Relaxed structures: La3Pt7Ag2

One point defect at a time was put into La3Pt7Ag2: Pt-on-Ag antisite; La vacancy (16-fold site); Pt vacancy (7-fold site). The perfect cell has 36 atoms. Its lattice was held, and the atoms relaxed.

A neutral Pt-on-Ag antisite in La3Pt7Ag2 (C2/m), 36-atom cell, relaxed in r2SCAN:
36
Lattice="0 -3.19 8.9552 0 9.5696 -0.0002 -8.288 4.7848 -0.0001" pbc="T T T"
Ag -0.183 6.268 0.008
Ag -8.264 7.96 0.015
Ag -2.787 7.96 0.015
La -5.525 9.839 0.032
Ag -2.58 11.053 0.008
Pt -4.131 2.382 2.193
Pt -5.525 4.808 2.211
Pt -6.919 11.951 2.193
Pt -1.402 2.409 2.33
Pt -6.894 7.161 2.324
Pt -4.157 7.161 2.324
Pt -1.361 7.194 2.33
Pt -8.263 9.588 2.325
Pt -2.788 9.588 2.325
La -8.275 4.789 3.703
La -2.776 4.789 3.703
La -5.525 9.572 3.793
Pt -5.525 3.151 4.427
Pt -8.259 7.994 4.507
Pt -2.792 7.994 4.507
La -2.728 1.606 5.213
La -0.035 6.391 5.213
La -5.525 6.355 5.251
Pt -6.939 3.967 6.619
Pt -4.112 3.967 6.619
Pt -1.374 -0.765 6.669
Pt -5.525 1.59 6.688
Pt -1.388 4.02 6.669
Pt -8.269 6.351 6.662
Pt -2.782 6.351 6.662
Pt -6.902 8.773 6.735
Pt -4.148 8.773 6.735
Pt -5.525 0.035 8.938
La -2.961 1.456 8.913
Ag -5.525 3.399 8.94
La -8.09 11.026 8.913

A neutral Pt-on-Ag antisite in La3Pt7Ag2 (C2/m), 36-atom cell, relaxed in PBEsol:
36
Lattice="0 -3.1611 8.873 0 9.4826 -0.0003 -8.2132 4.7413 -0.0001" pbc="T T T"
Ag -0.143 6.235 0.003
Ag -8.197 7.892 0.012
Ag -2.754 7.892 0.012
La -5.475 9.697 0.019
Ag -2.595 10.977 0.003
Pt -4.094 2.362 2.186
Pt -5.475 4.76 2.2
Pt -6.856 11.844 2.186
Pt -1.385 2.377 2.299
Pt -6.831 7.1 2.294
Pt -4.12 7.1 2.294
Pt -1.352 7.119 2.299
Pt -8.197 9.499 2.295
Pt -2.754 9.499 2.295
La -8.203 4.741 3.687
La -2.748 4.741 3.687
La -5.475 9.49 3.751
Pt -5.475 3.132 4.396
Pt -8.19 7.917 4.459
Pt -2.761 7.917 4.459
La -2.715 1.585 5.163
La -5.475 6.31 5.185
La -0.023 6.327 5.163
Pt -1.356 -0.77 6.606
Pt -5.475 1.574 6.631
Pt -6.868 3.944 6.569
Pt -4.083 3.944 6.569
Pt -1.382 3.971 6.606
Pt -8.203 6.296 6.601
Pt -2.748 6.296 6.601
Pt -6.838 8.695 6.666
Pt -4.113 8.695 6.666
La -2.899 1.472 8.844
La -8.052 10.954 8.843
Pt -5.475 0.025 8.859
Ag -5.475 3.323 8.86

A neutral La vacancy (16-fold site) in La3Pt7Ag2 (C2/m), 36-atom cell, relaxed in r2SCAN:
35
Lattice="0 -3.19 8.9552 0 9.5696 -0.0002 -8.288 4.7848 -0.0001" pbc="T T T"
La 0 -0.002 1.392
Pt -4.138 2.384 2.147
Pt -4.15 7.169 2.147
Pt 0 4.814 2.152
Pt -1.442 2.477 2.265
Pt -5.412 4.789 2.281
Pt -1.409 7.104 2.338
Pt -6.846 7.262 2.265
Pt -2.876 9.574 2.281
Pt -6.879 11.889 2.338
La -2.74 4.805 3.776
La -5.548 9.589 3.776
Pt 0 3.284 4.418
Pt -5.405 3.153 4.451
Pt -2.883 7.938 4.451
La -2.464 1.439 5.022
La -5.824 6.224 5.022
La 0 6.661 5.299
Pt -5.39 1.542 6.593
Pt -1.399 4.02 6.579
Pt -2.898 6.326 6.592
Pt -6.889 8.805 6.579
Pt -1.419 -0.737 6.654
Pt 0 1.627 6.749
Pt -4.086 3.923 6.686
Pt -6.869 4.048 6.654
Pt -4.202 8.708 6.685
Ag 0 -0.126 8.916
La -2.784 1.583 8.867
Ag -5.641 3.09 8.902
Ag 0 3.376 8.922
Ag -2.616 4.836 8.91
La -5.504 6.368 8.867
Ag -2.647 7.875 8.902
Ag -5.672 9.621 8.91

A neutral La vacancy (16-fold site) in La3Pt7Ag2 (C2/m), 36-atom cell, relaxed in PBEsol:
35
Lattice="0 -3.1611 8.873 0 9.4826 -0.0003 -8.2132 4.7413 -0.0001" pbc="T T T"
La 0 0 1.228
Pt -4.098 2.364 2.149
Pt -4.115 7.105 2.148
Pt -1.418 2.436 2.249
Pt 0 4.768 2.157
Pt -6.795 7.177 2.249
Pt -5.387 4.748 2.262
Pt -1.389 7.055 2.306
Pt -2.826 9.49 2.262
Pt -6.824 11.796 2.306
La -2.718 4.757 3.74
La -5.495 9.498 3.739
Pt -5.373 3.128 4.412
Pt 0 3.237 4.389
Pt -2.84 7.869 4.412
La -2.475 1.439 4.994
La -5.738 6.181 4.994
La 0 6.572 5.212
Pt -5.367 1.536 6.541
Pt -1.384 3.983 6.531
Pt -2.846 6.277 6.54
Pt -6.829 8.725 6.531
Pt -1.394 -0.746 6.593
Pt -4.057 3.901 6.614
Pt -6.819 3.995 6.593
Pt -4.157 8.642 6.614
Pt 0 1.603 6.668
Ag 0 -0.101 8.839
La -2.752 1.571 8.812
Ag -5.566 3.081 8.824
Ag 0 3.313 8.841
Ag -2.621 4.783 8.834
La -5.462 6.312 8.812
Ag -2.647 7.822 8.824
Ag -5.592 9.524 8.834

A neutral Pt vacancy (7-fold site) in La3Pt7Ag2 (C2/m), 36-atom cell, relaxed in r2SCAN:
35
Lattice="0 -3.19 8.9552 0 9.5696 -0.0002 -8.288 4.7848 -0.0001" pbc="T T T"
La -2.775 4.798 0.148
La -0.067 9.427 0.116
La -5.46 9.699 0.291
Pt -4.159 2.378 2.232
Pt -4.188 7.17 2.243
Pt -1.368 7.195 2.227
Pt -2.781 9.594 2.244
Pt -6.921 11.956 2.249
Pt -1.414 2.432 2.279
Pt -5.531 4.823 2.259
Pt -0.011 4.807 2.284
Pt -6.905 7.178 2.254
La -0.004 0.041 3.703
La -2.761 4.844 3.796
La -5.549 9.476 3.845
Pt -2.768 7.959 4.447
Pt -5.547 3.199 4.467
Pt -8.28 7.989 4.477
La -2.716 1.574 5.193
La -8.21 11.295 5.289
La -5.612 6.206 5.426
Pt -1.337 -0.779 6.61
Pt -0.017 1.546 6.631
Pt -5.45 1.579 6.609
Pt -4.059 3.894 6.609
Pt -1.324 4.102 6.672
Pt -2.791 6.359 6.661
Pt -4.202 8.688 6.656
Pt -6.902 8.814 6.683
Ag -5.634 3.266 8.816
Ag -2.675 -1.555 8.913
Ag -5.516 0.083 8.924
Ag -8.206 4.728 8.855
Ag -2.84 4.755 8.92
Ag -8.286 7.874 8.918

A neutral Pt vacancy (7-fold site) in La3Pt7Ag2 (C2/m), 36-atom cell, relaxed in PBEsol:
35
Lattice="0 -3.1611 8.873 0 9.4826 -0.0003 -8.2132 4.7413 -0.0001" pbc="T T T"
La -2.747 4.746 0.106
La -0.055 9.388 0.13
La -5.422 9.58 0.224
Pt -4.113 2.364 2.22
Pt -5.486 4.774 2.246
Pt -6.842 7.106 2.234
Pt -4.148 7.109 2.23
Pt -1.356 7.118 2.225
Pt -2.755 9.503 2.231
Pt -6.858 11.846 2.241
Pt -1.39 2.39 2.252
Pt -0.005 4.757 2.254
La -0.008 0.023 3.697
La -2.732 4.786 3.742
La -5.497 9.422 3.78
Pt -5.49 3.167 4.438
Pt -8.201 7.908 4.432
Pt -2.741 7.889 4.416
La -2.699 1.567 5.139
La -8.148 11.165 5.235
La -5.539 6.188 5.31
Pt -1.33 -0.767 6.568
Pt -0.01 1.536 6.579
Pt -5.412 1.57 6.568
Pt -4.048 3.884 6.567
Pt -1.332 4.036 6.602
Pt -2.761 6.301 6.605
Pt -4.156 8.631 6.598
Pt -6.838 8.727 6.614
Ag -2.675 -1.551 8.839
Ag -5.57 3.222 8.755
Ag -8.139 4.697 8.786
Ag -8.211 7.835 8.842
Ag -5.478 0.063 8.853
Ag -2.789 4.712 8.85
